Relaxed crystal structures

Ti2ZnIn (P4/mmm), relaxed in PBEsol:
{"group": "P4/mmm", "cell": {"a": 4.012, "c": 4.132}, "sites": [["Ti", "2e", 0, 0.5, 0.5], ["Zn", "1a", 0, 0, 0], ["In", "1c", 0.5, 0.5, 0]]}
